Relaxed surfaces of BeSnAs2 (I-42d)

Miller indices refer to the conventional cell with roughly a = 5.6 Å, c = 11.3 Å. A slab's termination, or an adsorbate's site, needn't be the most stable one. Unless it was free, the lattice is the bulk crystal's, which may come from another functional.

A (110) slab with C added as an adsorbate (8 As, 4 Be, 1 C and 4 Sn atoms), relaxed in r2SCAN+rVV10 with the first 8 atoms held:
17
Lattice="6.8786 0 0 -2.3327 6.471 0 0 0 20.632" pbc="T T F"
As 0.111 2.576 5.801
As 2.073 5.521 5.986
Sn 6.658 0.093 6.49
Be 2.064 3.388 6.564
As 3.381 2.191 7.868
Sn -1.088 3.18 8.047
Be 1.269 6.398 7.957
As -0.902 5.769 8.315
As 2.353 5.835 9.853
Be 4.495 6.446 9.909
Sn 2.472 3.242 10.074
As 0.056 2.176 10.219
Be -0.904 3.284 11.854
As -1.769 5.477 11.951
C -0.129 4.743 12.234
As 3.76 3.369 12.371
Sn 1.72 5.835 12.534

A (110) slab with C added as an adsorbate (8 As, 4 Be, 1 C and 4 Sn atoms), relaxed in r2SCAN+rVV10 with the first 8 atoms held:
17
Lattice="6.8786 0 0 -2.3327 6.471 0 0 0 20.632" pbc="T T F"
As 0.111 2.576 5.801
As 2.073 5.521 5.986
Sn 6.658 0.093 6.49
Be 2.064 3.388 6.564
As 3.381 2.191 7.868
Sn -1.088 3.18 8.047
Be 1.269 6.398 7.957
As -0.902 5.769 8.315
As 2.341 5.903 9.885
Be 4.549 6.333 10.028
As 0.147 2.093 10.127
Sn 2.462 3.316 10.056
Be -0.861 2.912 11.785
As -1.256 5.552 11.86
As 3.628 2.796 12.358
Sn 1.517 6.23 12.476
C 5.117 3.962 12.628

A (110) slab (8 As, 4 Be and 4 Sn atoms), relaxed in r2SCAN+rVV10 with the first 8 atoms held:
16
Lattice="6.8786 0 0 -2.3327 6.471 0 0 0 20.632" pbc="T T F"
As 0.111 2.576 5.801
As 2.073 5.521 5.986
Sn 6.658 0.093 6.49
Be 2.064 3.388 6.564
As 3.381 2.191 7.868
Sn -1.088 3.18 8.047
Be 1.269 6.398 7.957
As -0.902 5.769 8.315
As 2.538 5.768 9.814
Sn 2.352 3.18 10.085
Be -2.169 6.397 10.175
As -0.058 2.192 10.264
Sn 3.223 0.088 11.642
Be 5.502 3.389 11.57
As -1.363 5.523 12.147
As 3.552 2.57 12.331
